Relaxed surfaces of Pd2Ge (Pnma)

Miller indices refer to the conventional cell with roughly a = 6.7 Å, b = 3.5 Å, c = 15.7 Å. A slab's termination, or an adsorbate's site, needn't be the most stable one. Unless it was free, the lattice is the bulk crystal's, which may come from another functional.

A (114) slab (40 Ge and 80 Pd atoms), relaxed in r2SCAN:
120
Lattice="7.5349 0 0 -0.8835 19.8341 0 0 0 25.2691" pbc="T T F"
Ge 6.536 16.542 7.183
Ge 5.948 4.236 7.303
Ge 0.015 8.94 7.399
Ge 4.642 11.509 7.386
Pd -0.165 6.375 7.528
Pd 0.462 18.454 7.453
Pd 3.585 3.495 7.583
Pd 2.237 10.845 7.552
Pd 5.947 1.777 7.725
Pd 6.291 14.054 7.662
Pd 4.156 16.196 7.733
Pd 3.273 0.698 7.832
Pd 5.004 9.034 7.839
Pd 3.378 13.522 7.762
Pd 2.212 7.986 7.93
Ge 2.167 5.542 8.042
Pd 4.549 6.172 7.96
Ge 0.654 0.875 8.138
Ge 1.021 13.164 8.206
Pd 0.634 3.545 8.276
Pd 6.908 11.197 8.272
Pd 1.225 15.809 8.257
Pd 5.336 18.801 8.274
Ge 2.738 18.086 8.354
Ge 6.046 7.256 9.549
Ge 4.776 14.618 9.531
Ge 4.422 2.306 9.573
Ge 3.111 9.603 9.562
Pd 6.409 16.516 9.708
Pd 0.498 9.048 9.933
Pd 5.873 4.523 9.958
Pd 4.677 12.104 10.047
Pd 1.964 1.677 10.08
Pd 1.749 11.589 10.131
Pd 2.993 4.341 10.188
Pd 0.722 6.181 10.157
Pd 0.81 18.629 10.155
Pd 2.417 14.24 10.312
Pd 3.49 19.675 10.278
Pd 3.444 7.16 10.407
Pd -0.408 13.811 10.452
Pd 3.666 16.824 10.544
Pd 6.658 1.599 10.583
Pd 5.279 9.355 10.705
Ge 0.601 3.724 10.796
Ge 6.897 11.252 10.827
Ge 1.015 16.126 10.849
Ge 5.635 18.605 10.751
Pd 4.794 14.537 12.019
Ge 2.745 0.287 12.093
Pd 4.212 2.42 12.14
Ge 4.303 5.19 12.091
Pd 6.21 6.983 12.103
Ge 1.395 7.624 12.051
Ge 3.171 12.602 12.068
Pd 2.917 9.985 12.271
Pd -0.555 19.524 12.522
Pd 0.012 9.538 12.643
Pd 0.768 12.266 12.627
Pd 6.619 16.685 12.598
Pd 1.834 17.662 12.594
Pd 1.335 2.279 12.747
Pd 6.481 4.141 12.675
Pd 1.695 5.118 12.671
Pd 5.397 11.818 12.998
Pd 4.102 19.383 13.13
Ge 6.453 1.683 13.176
Pd 3.52 7.266 13.25
Ge 5.144 9.201 13.201
Ge -0.616 14.179 13.218
Pd 2.104 14.821 13.166
Ge 4.011 16.613 13.178
Ge -0.236 5.677 14.42
Ge 1.417 10.551 14.442
Ge 2.679 3.199 14.518
Ge 0.179 18.08 14.473
Pd 3.035 12.448 14.564
Pd 2.54 0.371 14.686
Pd 4.648 4.979 14.725
Pd 1.187 7.992 14.817
Pd 4.87 14.644 14.862
Pd 4.825 2.128 14.991
Pd 5.897 7.563 14.957
Pd -0.031 3.174 15.114
Pd 6.565 10.215 15.138
Pd 0.057 15.622 15.112
Pd 5.322 17.463 15.081
Pd 7.233 0.292 15.189
Pd 3.638 9.7 15.222
Pd 0.281 12.756 15.336
Pd 2.441 17.28 15.311
Pd 1.905 5.287 15.561
Ge 3.538 7.185 15.738
Ge 5.203 12.2 15.707
Ge 2.269 14.547 15.72
Ge 3.892 19.497 15.696
Ge 5.576 3.718 16.915
Pd 2.978 3.003 16.995
Pd 7.089 5.995 17.012
Pd 1.406 10.606 16.997
Pd 0.146 18.259 16.993
Ge 1.009 1.094 17.131
Ge -0.242 8.64 17.064
Ge 6.148 16.262 17.227
Pd 6.102 13.817 17.339
Pd 3.765 15.631 17.309
Pd 5.925 1.271 17.437
Pd 3.31 12.769 17.43
Pd 3.25 0.193 17.544
Pd 4.158 5.607 17.536
Pd 4.936 8.281 17.507
Pd 2.024 7.749 17.607
Pd 6.077 10.958 17.717
Pd 0.944 15.428 17.741
Pd 4.73 18.308 17.686
Pd 0.317 3.35 17.817
Ge 3.672 10.294 17.883
Ge 0.765 12.863 17.87
Ge 2.366 17.567 17.966
Ge 1.779 5.261 18.086

A (210) slab (40 Ge and 80 Pd atoms), relaxed in r2SCAN:
120
Lattice="9.714 0 0 0 15.4002 0 0 0 25.2358" pbc="T T F"
Ge 9.212 0.958 7.204
Ge 4.355 6.742 7.204
Pd 1.936 1.111 7.3
Pd 6.793 6.589 7.3
Ge 4.222 10.688 7.38
Ge 9.079 12.412 7.38
Pd 7.058 11.03 7.545
Pd 2.201 12.07 7.545
Pd 7.27 2.357 7.677
Pd 2.413 5.343 7.677
Pd 4.728 0.894 7.932
Pd 9.585 6.806 7.932
Pd 2.571 8.592 7.946
Pd 0.108 10.135 7.881
Pd 4.965 12.965 7.881
Pd 7.428 14.509 7.946
Ge 7.927 8.661 8.103
Ge 3.07 14.44 8.103
Ge 3.131 3.014 8.208
Pd 0.398 3.257 8.248
Pd 5.255 4.444 8.248
Ge 7.988 4.686 8.208
Pd 5.406 8.799 8.3
Pd 0.549 14.301 8.3
Ge 6.579 0.898 9.537
Ge 1.722 6.803 9.537
Ge 1.845 10.626 9.559
Ge 6.702 12.474 9.559
Pd 9.133 1.038 9.71
Pd 4.276 6.662 9.71
Pd 4.606 11.017 10.04
Pd 9.463 12.083 10.04
Pd 2.34 0.641 10.07
Pd 7.197 7.059 10.07
Pd 4.581 2.494 10.22
Pd 9.438 5.206 10.22
Pd 7.362 10.108 10.194
Pd 2.505 12.993 10.194
Pd 0.07 8.638 10.286
Pd 4.927 14.462 10.286
Pd 7.39 3.267 10.364
Pd 2.533 4.434 10.364
Ge 0.443 2.934 10.806
Ge 5.301 4.766 10.806
Pd 2.91 8.808 10.794
Pd 7.767 14.292 10.794
Ge 5.389 8.679 10.856
Ge 0.532 14.421 10.856
Ge 4.045 0.807 11.949
Ge 8.902 6.893 11.949
Pd 6.543 1.088 12.031
Pd 1.686 6.612 12.031
Ge 8.847 10.638 12.125
Ge 3.99 12.462 12.125
Pd 1.835 11.007 12.245
Pd 6.692 12.093 12.245
Pd 2.225 2.44 12.409
Pd 7.082 5.261 12.409
Pd 9.445 0.903 12.564
Pd 4.588 6.797 12.564
Pd 7.101 8.603 12.672
Pd 2.244 14.497 12.672
Pd 4.607 10.14 12.827
Pd 9.464 12.961 12.827
Pd 4.997 3.307 12.991
Pd 0.14 4.393 12.991
Ge 7.699 2.938 13.111
Ge 2.842 4.762 13.111
Pd 0.289 8.788 13.205
Pd 5.146 14.312 13.205
Ge 2.787 8.507 13.286
Ge 7.644 14.593 13.286
Ge 1.443 0.979 14.38
Pd 3.922 1.108 14.442
Pd 8.779 6.592 14.442
Ge 6.3 6.721 14.38
Ge 6.389 10.634 14.43
Ge 1.532 12.466 14.43
Pd 6.762 0.938 14.949
Pd 1.905 6.762 14.949
Pd 9.156 10.967 14.871
Pd 4.299 12.134 14.871
Pd 9.184 2.407 15.042
Pd 4.327 5.293 15.042
Pd 2.251 10.194 15.015
Pd 7.108 12.906 15.015
Pd 2.226 3.317 15.195
Pd 7.083 4.383 15.195
Pd 4.492 8.341 15.166
Pd 9.349 14.759 15.166
Pd 7.413 8.738 15.526
Pd 2.556 14.362 15.526
Ge 4.987 2.926 15.676
Ge 0.13 4.774 15.676
Ge 0.253 8.598 15.699
Ge 5.11 14.503 15.699
Pd 1.426 1.099 16.936
Pd 6.283 6.601 16.936
Ge 3.701 10.714 17.028
Pd 6.434 10.957 16.988
Pd 1.577 12.144 16.988
Ge 8.558 12.386 17.028
Ge 8.619 0.961 17.132
Ge 3.762 6.739 17.132
Pd 4.261 0.892 17.29
Pd 9.118 6.809 17.29
Pd 2.104 8.594 17.303
Pd 6.961 14.506 17.303
Pd 6.724 2.435 17.355
Pd 1.867 5.265 17.355
Pd 9.276 10.057 17.559
Pd 4.419 13.043 17.559
Pd 9.488 3.33 17.691
Pd 4.631 4.37 17.691
Ge 2.61 2.988 17.856
Ge 7.467 4.712 17.856
Pd 4.896 8.812 17.936
Pd 0.039 14.289 17.936
Ge 7.334 8.658 18.032
Ge 2.477 14.442 18.032

A (001) slab (8 Ge and 16 Pd atoms), relaxed in r2SCAN:
24
Lattice="3.5397 0 0 0 6.6517 0 0 0 27.9936" pbc="T T F"
Ge 0.885 5.132 7.235
Pd 2.655 3.376 7.273
Pd 0.885 1.05 7.595
Pd 2.655 5.895 8.774
Ge 2.655 1.762 9.176
Pd 0.885 3.793 9.555
Pd 0.885 0.455 10.704
Ge 2.655 5.005 11.075
Pd 2.655 2.596 11.521
Pd 2.655 6.568 12.914
Ge 0.885 1.694 13.071
Pd 0.885 4.239 13.169
Pd 2.655 2.413 14.824
Ge 2.655 4.958 14.923
Pd 0.885 0.084 15.079
Pd 0.885 4.056 16.473
Ge 0.885 1.647 16.918
Pd 2.655 6.196 17.29
Pd 2.655 2.859 18.438
Ge 0.885 4.89 18.818
Pd 0.885 0.757 19.219
Pd 2.655 5.602 20.399
Pd 0.885 3.275 20.721
Ge 2.655 1.52 20.759

A (014) slab (40 Ge and 80 Pd atoms), relaxed in r2SCAN:
120
Lattice="6.6517 0 0 0 20.9197 0 0 0 26.588" pbc="T T F"
Ge 4.919 10.788 7.314
Pd 4.119 13.081 7.429
Ge 1.715 8.311 7.475
Pd 2.407 10.819 7.539
Pd 2.944 15.675 7.451
Pd 3.466 18.481 7.454
Ge 1.709 13.347 7.572
Pd 3.216 0.376 7.677
Ge 4.935 5.437 7.656
Pd 2.548 5.957 7.748
Pd 4.163 8.413 7.695
Pd 3.829 3.23 7.844
Pd 5.911 1.429 8.459
Pd 0.311 4.179 8.476
Ge 5.128 20.029 8.514
Ge 1.65 1.986 8.576
Pd 6.542 7.002 8.592
Pd 0.045 9.759 8.643
Ge 4.992 14.986 8.738
Ge 1.584 17.589 8.663
Pd 0.953 20.045 8.796
Pd 6.408 12.53 8.878
Pd 5.755 17.576 8.919
Pd 0.723 15.197 9.054
Pd 4.142 10.908 9.762
Pd 2.937 13.52 9.898
Ge 5.014 3.14 10.012
Ge 1.654 5.99 10.019
Ge 4.981 8.543 10.019
Ge 1.65 11.146 10.002
Pd 3.378 16.327 10.048
Pd 4.185 6.136 10.149
Pd 2.357 8.608 10.096
Pd 3.274 19.107 10.104
Pd 3.722 0.995 10.347
Pd 2.566 3.68 10.282
Pd 0.55 1.771 10.965
Pd 5.863 20.091 11
Pd 6.511 4.618 11.204
Ge 4.993 12.569 11.337
Pd 0.931 17.736 11.266
Ge 5.001 17.765 11.341
Ge 1.657 20.41 11.338
Pd 0.083 7.399 11.428
Ge 1.608 15.225 11.432
Pd 5.723 15.264 11.462
Pd 6.272 10.227 11.564
Pd 0.739 12.873 11.609
Pd 2.859 11.036 12.34
Pd 4.093 8.417 12.365
Pd 2.405 6.032 12.548
Ge 4.969 0.819 12.598
Ge 1.679 3.519 12.596
Ge 4.936 6.063 12.612
Pd 3.412 13.874 12.643
Pd 4.222 3.562 12.658
Ge 1.668 8.703 12.721
Pd 3.218 16.664 12.8
Pd 2.567 1.189 12.947
Pd 3.763 19.483 12.942
Pd 5.893 17.655 13.641
Pd 0.438 20.282 13.646
Pd 6.544 2.181 13.788
Pd 0.086 4.971 13.945
Ge 4.994 10.142 13.867
Pd 0.896 15.282 13.93
Ge 1.61 12.782 13.975
Pd 5.73 12.813 14.04
Ge 5.005 15.326 13.992
Ge 1.643 18.026 13.99
Pd 6.185 7.809 14.248
Pd 0.767 10.428 14.223
Pd 4.065 5.972 14.979
Pd 2.946 8.618 15.024
Pd 2.397 3.581 15.126
Ge 1.675 1.08 15.247
Ge 4.934 3.62 15.156
Pd 3.409 11.445 15.16
Pd 4.257 1.109 15.322
Ge 1.667 6.276 15.251
Ge 4.983 19.355 15.25
Pd 3.185 14.226 15.384
Pd 3.876 17.074 15.623
Pd 2.537 19.673 15.588
Pd 0.396 17.85 16.241
Pd 5.891 15.165 16.306
Pd 0.859 12.709 16.439
Pd 0.052 2.517 16.54
Pd 5.683 10.237 16.492
Pd 6.6 20.658 16.484
Ge 4.976 7.699 16.586
Ge 1.655 10.302 16.569
Ge 4.98 12.855 16.569
Ge 1.688 15.705 16.576
Pd 6.262 5.325 16.69
Pd 0.817 7.937 16.826
Pd 4.049 3.647 17.534
Pd 2.429 1.269 17.669
Pd 3.083 6.315 17.71
Ge 1.666 3.859 17.85
Pd 4.279 19.72 17.792
Ge 4.91 1.256 17.925
Pd 3.371 9.086 17.945
Pd 3.217 11.843 17.996
Ge 4.976 16.859 18.011
Pd 3.637 14.666 18.112
Pd 2.585 17.416 18.129
Ge 1.802 19.736 18.074
Pd 0.503 15.615 18.744
Pd 5.874 12.888 18.84
Pd 0.837 10.431 18.893
Ge 1.61 13.408 18.932
Pd 6.542 18.469 18.911
Ge 5.034 5.498 19.016
Pd 5.733 8.025 19.049
Pd 0.141 0.364 19.134
Pd 6.269 3.169 19.137
Ge 5.041 10.534 19.113
Pd 0.793 5.763 19.159
Ge 1.593 8.056 19.274
